Relaxed structures from a DFT study of the step Si2H6(g) → SiH3* + SiH3* (at the two atoms of one dimer (bare Ge and bare Ge)) on otherwise H-covered Ge(001)-2×1

They can include metastable forms, forms that only their symmetry keeps from distorting, and reference structures, such as a clean host or a free molecule. Many lattices were held, and may come from another functional. Learned potentials proposed many of the starting structures, and made any amorphous part.

A slab (112 Ge, 52 H and 2 Si atoms), relaxed in r2SCAN+rVV10 with the first 64 atoms held:
166
Lattice="16.001 0 0 0 16.001 0 0 0 23" pbc="T T F"
H 2 0.829 4.75
H 6 0.829 4.75
H 10.001 0.829 4.75
H 14.001 0.829 4.75
H 2 3.171 4.75
H 6 3.171 4.75
H 10.001 3.171 4.75
H 14.001 3.171 4.75
H 2 4.829 4.75
H 6 4.829 4.75
H 10.001 4.829 4.75
H 14.001 4.829 4.75
H 2 7.171 4.75
H 6 7.171 4.75
H 10.001 7.171 4.75
H 14.001 7.171 4.75
H 2 8.83 4.75
H 6 8.83 4.75
H 10.001 8.83 4.75
H 14.001 8.83 4.75
H 2 11.172 4.75
H 6 11.172 4.75
H 10.001 11.172 4.75
H 14.001 11.172 4.75
H 2 12.83 4.75
H 6 12.83 4.75
H 10.001 12.83 4.75
H 14.001 12.83 4.75
H 2 15.172 4.75
H 6 15.172 4.75
H 10.001 15.172 4.75
H 14.001 15.172 4.75
Ge 2 2 5.75
Ge 6 2 5.75
Ge 10.001 2 5.75
Ge 14.001 2 5.75
Ge 2 6 5.75
Ge 6 6 5.75
Ge 10.001 6 5.75
Ge 14.001 6 5.75
Ge 2 10.001 5.75
Ge 6 10.001 5.75
Ge 10.001 10.001 5.75
Ge 14.001 10.001 5.75
Ge 2 14.001 5.75
Ge 6 14.001 5.75
Ge 10.001 14.001 5.75
Ge 14.001 14.001 5.75
Ge 0 2 7.164
Ge 4 2 7.164
Ge 8.001 2 7.164
Ge 12.001 2 7.164
Ge 0 6 7.164
Ge 4 6 7.164
Ge 8.001 6 7.164
Ge 12.001 6 7.164
Ge 0 10.001 7.164
Ge 4 10.001 7.164
Ge 8.001 10.001 7.164
Ge 12.001 10.001 7.164
Ge 0 14.001 7.164
Ge 4 14.001 7.164
Ge 8.001 14.001 7.164
Ge 12.001 14.001 7.164
Ge 4.031 0 8.577
Ge 7.97 0 8.578
Ge 12.032 0 8.577
Ge 15.97 0 8.577
Ge 4.032 4.001 8.578
Ge 7.968 4 8.576
Ge 12.032 4 8.576
Ge 15.971 4 8.577
Ge 4.03 8 8.577
Ge 7.968 8 8.575
Ge 12.032 8 8.576
Ge 15.97 8.001 8.577
Ge 4.031 12 8.578
Ge 7.968 12.001 8.576
Ge 12.032 12.001 8.576
Ge 15.971 12.001 8.577
Ge 2 0 9.91
Ge 10.001 0 9.91
Ge 2.001 4.001 9.91
Ge 10 3.997 9.906
Ge 2 8 9.91
Ge 9.999 8 9.905
Ge 2 12 9.91
Ge 10 12.004 9.905
Ge 6.001 0 10.078
Ge 14.001 0 10.078
Ge 6.001 4.002 10.08
Ge 14.001 4.001 10.077
Ge 6 8 10.077
Ge 14 8 10.078
Ge 6.001 11.999 10.08
Ge 14.001 12 10.077
Ge 2.001 2 11.278
Ge 10.001 2 11.277
Ge 2.001 6.001 11.279
Ge 10 5.999 11.27
Ge 2 10 11.28
Ge 9.999 10.002 11.267
Ge 2.001 14 11.278
Ge 10.001 14 11.278
Ge 6.001 2 11.545
Ge 14 2.001 11.544
Ge 6.002 6.004 11.547
Ge 14 6 11.543
Ge 6.001 9.997 11.546
Ge 14 10 11.543
Ge 6.001 14.001 11.545
Ge 14 14 11.544
Ge 0.116 2 12.84
Ge 3.885 2 12.84
Ge 8.118 2.002 12.841
Ge 11.885 2.002 12.841
Ge 0.114 6 12.84
Ge 3.885 6.001 12.844
Ge 8.123 6.007 12.837
Ge 11.88 6.006 12.831
Ge 0.114 10.001 12.841
Ge 3.885 9.999 12.844
Ge 8.123 9.993 12.836
Ge 11.878 9.995 12.827
Ge 0.116 14.001 12.84
Ge 3.885 14 12.841
Ge 8.117 13.999 12.841
Ge 11.885 13.999 12.842
Ge 0.75 0 14.106
Ge 3.25 0 14.106
Ge 8.751 0 14.106
Ge 11.252 0 14.106
Ge 0.75 4 14.105
Ge 3.251 4 14.107
Ge 8.752 4.004 14.104
Ge 11.252 4.006 14.103
Ge 0.746 8 14.105
Ge 3.246 8 14.109
Ge 8.757 8 14.127
Ge 11.267 8.002 14.124
Ge 0.75 12.001 14.106
Ge 3.251 12.001 14.107
Ge 8.751 11.996 14.103
Ge 11.252 11.993 14.102
H 0.209 0 15.556
H 3.791 0.001 15.556
H 8.211 -0.001 15.556
H 11.792 0.001 15.556
H 0.209 4 15.554
H 3.791 4 15.557
H 8.211 4.001 15.553
H 11.791 4.008 15.554
H 0.205 7.999 15.555
H 3.775 8.001 15.563
H 0.209 12 15.555
H 3.791 12.001 15.557
H 8.211 11.998 15.553
H 11.791 11.989 15.553
H 6.42 7.975 16.295
Si 7.904 7.997 16.342
Si 12.246 8.018 16.3
H 13.179 9.168 16.409
H 13.008 6.761 16.512
H 8.384 6.798 17.075
H 8.347 9.215 17.066
H 11.213 8.138 17.359

A slab (112 Ge, 52 H and 2 Si atoms), relaxed in rev-vdW-DF2 with the first 64 atoms held:
166
Lattice="16.001 0 0 0 16.001 0 0 0 23" pbc="T T F"
H 2 0.829 4.75
H 6 0.829 4.75
H 10.001 0.829 4.75
H 14.001 0.829 4.75
H 2 3.171 4.75
H 6 3.171 4.75
H 10.001 3.171 4.75
H 14.001 3.171 4.75
H 2 4.829 4.75
H 6 4.829 4.75
H 10.001 4.829 4.75
H 14.001 4.829 4.75
H 2 7.171 4.75
H 6 7.171 4.75
H 10.001 7.171 4.75
H 14.001 7.171 4.75
H 2 8.83 4.75
H 6 8.83 4.75
H 10.001 8.83 4.75
H 14.001 8.83 4.75
H 2 11.172 4.75
H 6 11.172 4.75
H 10.001 11.172 4.75
H 14.001 11.172 4.75
H 2 12.83 4.75
H 6 12.83 4.75
H 10.001 12.83 4.75
H 14.001 12.83 4.75
H 2 15.172 4.75
H 6 15.172 4.75
H 10.001 15.172 4.75
H 14.001 15.172 4.75
Ge 2 2 5.75
Ge 6 2 5.75
Ge 10.001 2 5.75
Ge 14.001 2 5.75
Ge 2 6 5.75
Ge 6 6 5.75
Ge 10.001 6 5.75
Ge 14.001 6 5.75
Ge 2 10.001 5.75
Ge 6 10.001 5.75
Ge 10.001 10.001 5.75
Ge 14.001 10.001 5.75
Ge 2 14.001 5.75
Ge 6 14.001 5.75
Ge 10.001 14.001 5.75
Ge 14.001 14.001 5.75
Ge 0 2 7.164
Ge 4 2 7.164
Ge 8.001 2 7.164
Ge 12.001 2 7.164
Ge 0 6 7.164
Ge 4 6 7.164
Ge 8.001 6 7.164
Ge 12.001 6 7.164
Ge 0 10.001 7.164
Ge 4 10.001 7.164
Ge 8.001 10.001 7.164
Ge 12.001 10.001 7.164
Ge 0 14.001 7.164
Ge 4 14.001 7.164
Ge 8.001 14.001 7.164
Ge 12.001 14.001 7.164
Ge 4.03 0 8.622
Ge 7.972 0 8.622
Ge 12.03 0 8.622
Ge 15.972 0 8.621
Ge 4.03 4.001 8.622
Ge 7.969 4 8.62
Ge 12.032 3.999 8.619
Ge 15.973 4 8.621
Ge 4.028 8 8.621
Ge 7.968 8.001 8.619
Ge 12.032 8 8.619
Ge 15.974 8.001 8.62
Ge 4.03 12 8.622
Ge 7.968 12.002 8.619
Ge 12.032 12.001 8.619
Ge 15.973 12.001 8.621
Ge 2 0 10.001
Ge 10.001 0 10.003
Ge 2.001 4.001 10.002
Ge 10 3.994 9.993
Ge 2 8 10.002
Ge 9.999 8.001 9.991
Ge 2.001 12 10.002
Ge 9.999 12.008 9.993
Ge 6.001 0 10.156
Ge 14.001 0 10.156
Ge 6 4.003 10.158
Ge 14.002 3.999 10.154
Ge 5.998 8.001 10.155
Ge 14.003 8 10.152
Ge 6 11.998 10.158
Ge 14.002 12.002 10.155
Ge 2 2 11.415
Ge 10.001 2 11.416
Ge 2.001 6.001 11.417
Ge 10 5.997 11.396
Ge 2 10 11.417
Ge 9.998 10.005 11.395
Ge 2 14.001 11.415
Ge 10.001 14 11.416
Ge 6.001 2.001 11.66
Ge 14 2 11.659
Ge 6.002 6.005 11.663
Ge 14 6.001 11.654
Ge 6.002 9.996 11.663
Ge 14 10 11.654
Ge 6.001 14 11.66
Ge 14 14.001 11.659
Ge 0.105 2 13.005
Ge 3.895 2 13.006
Ge 8.107 2.003 13.007
Ge 11.895 2.004 13.007
Ge 0.102 5.999 13.005
Ge 3.895 6.002 13.01
Ge 8.118 6.013 12.997
Ge 11.887 6.012 12.987
Ge 0.102 10.002 13.006
Ge 3.894 9.999 13.01
Ge 8.117 9.988 12.997
Ge 11.885 9.989 12.984
Ge 0.105 14 13.005
Ge 3.894 14 13.006
Ge 8.107 13.997 13.007
Ge 11.895 13.997 13.008
Ge 0.736 0 14.314
Ge 3.264 0 14.314
Ge 8.736 0 14.314
Ge 11.265 0 14.315
Ge 0.734 4 14.316
Ge 3.263 4 14.317
Ge 8.739 4.009 14.31
Ge 11.267 4.013 14.309
Ge 0.728 8 14.315
Ge 3.255 8 14.32
Ge 8.756 8 14.323
Ge 11.277 8.002 14.317
Ge 0.734 12 14.317
Ge 3.263 12.001 14.317
Ge 8.738 11.992 14.311
Ge 11.267 11.987 14.308
H 0.164 -0.001 15.777
H 3.835 0.001 15.777
H 8.166 -0.001 15.778
H 11.835 0.001 15.778
H 0.161 4.001 15.779
H 3.835 4.001 15.78
H 8.169 4.009 15.774
H 11.837 4.019 15.773
H 0.155 7.998 15.778
H 3.815 8.001 15.786
H 0.161 11.998 15.779
H 3.834 12.002 15.78
H 8.169 11.991 15.775
H 11.838 11.979 15.772
H 6.364 7.976 16.459
Si 7.859 7.997 16.539
Si 12.304 8.014 16.488
H 13.251 9.17 16.573
H 13.068 6.743 16.683
H 8.33 6.788 17.282
H 8.295 9.226 17.272
H 11.282 8.141 17.574

A slab (112 Ge, 52 H and 2 Si atoms), relaxed in PBEsol with the first 64 atoms held:
166
Lattice="16.001 0 0 0 16.001 0 0 0 23" pbc="T T F"
H 2 0.829 4.75
H 6 0.829 4.75
H 10.001 0.829 4.75
H 14.001 0.829 4.75
H 2 3.171 4.75
H 6 3.171 4.75
H 10.001 3.171 4.75
H 14.001 3.171 4.75
H 2 4.829 4.75
H 6 4.829 4.75
H 10.001 4.829 4.75
H 14.001 4.829 4.75
H 2 7.171 4.75
H 6 7.171 4.75
H 10.001 7.171 4.75
H 14.001 7.171 4.75
H 2 8.83 4.75
H 6 8.83 4.75
H 10.001 8.83 4.75
H 14.001 8.83 4.75
H 2 11.172 4.75
H 6 11.172 4.75
H 10.001 11.172 4.75
H 14.001 11.172 4.75
H 2 12.83 4.75
H 6 12.83 4.75
H 10.001 12.83 4.75
H 14.001 12.83 4.75
H 2 15.172 4.75
H 6 15.172 4.75
H 10.001 15.172 4.75
H 14.001 15.172 4.75
Ge 2 2 5.75
Ge 6 2 5.75
Ge 10.001 2 5.75
Ge 14.001 2 5.75
Ge 2 6 5.75
Ge 6 6 5.75
Ge 10.001 6 5.75
Ge 14.001 6 5.75
Ge 2 10.001 5.75
Ge 6 10.001 5.75
Ge 10.001 10.001 5.75
Ge 14.001 10.001 5.75
Ge 2 14.001 5.75
Ge 6 14.001 5.75
Ge 10.001 14.001 5.75
Ge 14.001 14.001 5.75
Ge 0 2 7.164
Ge 4 2 7.164
Ge 8.001 2 7.164
Ge 12.001 2 7.164
Ge 0 6 7.164
Ge 4 6 7.164
Ge 8.001 6 7.164
Ge 12.001 6 7.164
Ge 0 10.001 7.164
Ge 4 10.001 7.164
Ge 8.001 10.001 7.164
Ge 12.001 10.001 7.164
Ge 0 14.001 7.164
Ge 4 14.001 7.164
Ge 8.001 14.001 7.164
Ge 12.001 14.001 7.164
Ge 4.032 0 8.591
Ge 7.968 0 8.591
Ge 12.033 0 8.591
Ge 15.969 0 8.591
Ge 4.033 4 8.591
Ge 7.966 4 8.59
Ge 12.034 4 8.59
Ge 15.969 4 8.591
Ge 4.032 8 8.59
Ge 7.966 8.001 8.588
Ge 12.035 8 8.588
Ge 15.969 8.001 8.59
Ge 4.033 12 8.591
Ge 7.966 12.001 8.59
Ge 12.034 12.001 8.59
Ge 15.969 12.001 8.591
Ge 2 0 9.936
Ge 10.001 0 9.937
Ge 2 4 9.936
Ge 10 3.998 9.931
Ge 2 8 9.936
Ge 10 8.001 9.927
Ge 2 12.001 9.937
Ge 10 12.003 9.932
Ge 6 0 10.104
Ge 14.001 0 10.104
Ge 6.001 4 10.106
Ge 14.001 4 10.104
Ge 6 8 10.104
Ge 14.002 8.001 10.102
Ge 6.001 12 10.106
Ge 14.001 12.001 10.104
Ge 2 2 11.319
Ge 10.001 2.001 11.318
Ge 2.001 6.001 11.319
Ge 10.001 6.001 11.308
Ge 2.001 10 11.319
Ge 10.001 10 11.308
Ge 2.001 14.001 11.319
Ge 10.001 14 11.318
Ge 6 2 11.582
Ge 14.001 2 11.581
Ge 6.002 6.003 11.583
Ge 14.001 6.001 11.578
Ge 6.003 9.998 11.583
Ge 14.001 9.999 11.578
Ge 6 14.001 11.582
Ge 14.001 14.001 11.581
Ge 0.114 2 12.888
Ge 3.886 2 12.889
Ge 8.116 2.002 12.888
Ge 11.888 2.002 12.888
Ge 0.113 6.001 12.888
Ge 3.887 6 12.889
Ge 8.124 6.012 12.884
Ge 11.882 6.012 12.877
Ge 0.114 10 12.888
Ge 3.887 10 12.89
Ge 8.124 9.989 12.884
Ge 11.882 9.99 12.876
Ge 0.114 14.001 12.888
Ge 3.886 14.001 12.889
Ge 8.116 13.999 12.889
Ge 11.888 13.999 12.888
Ge 0.75 0 14.162
Ge 3.248 0 14.163
Ge 8.754 0 14.161
Ge 11.252 0 14.161
Ge 0.75 4 14.162
Ge 3.248 4 14.162
Ge 8.755 4.006 14.155
Ge 11.253 4.009 14.154
Ge 0.751 8 14.162
Ge 3.25 8 14.164
Ge 8.76 8 14.185
Ge 11.262 8.001 14.182
Ge 0.75 12 14.162
Ge 3.248 12.001 14.163
Ge 8.755 11.994 14.156
Ge 11.253 11.992 14.153
H 0.205 -0.001 15.625
H 3.793 0.001 15.626
H 8.21 -0.001 15.625
H 11.797 0.002 15.625
H 0.205 4 15.625
H 3.793 4.001 15.626
H 8.213 4.006 15.62
H 11.797 4.013 15.619
H 0.202 8 15.625
H 3.797 8.001 15.627
H 0.205 11.999 15.625
H 3.793 12.002 15.626
H 8.214 11.993 15.621
H 11.797 11.988 15.618
H 6.406 7.979 16.355
Si 7.906 7.999 16.404
Si 12.207 8.01 16.374
H 13.155 9.165 16.504
H 12.962 6.735 16.603
H 8.386 6.787 17.144
H 8.354 9.228 17.135
H 11.145 8.137 17.426
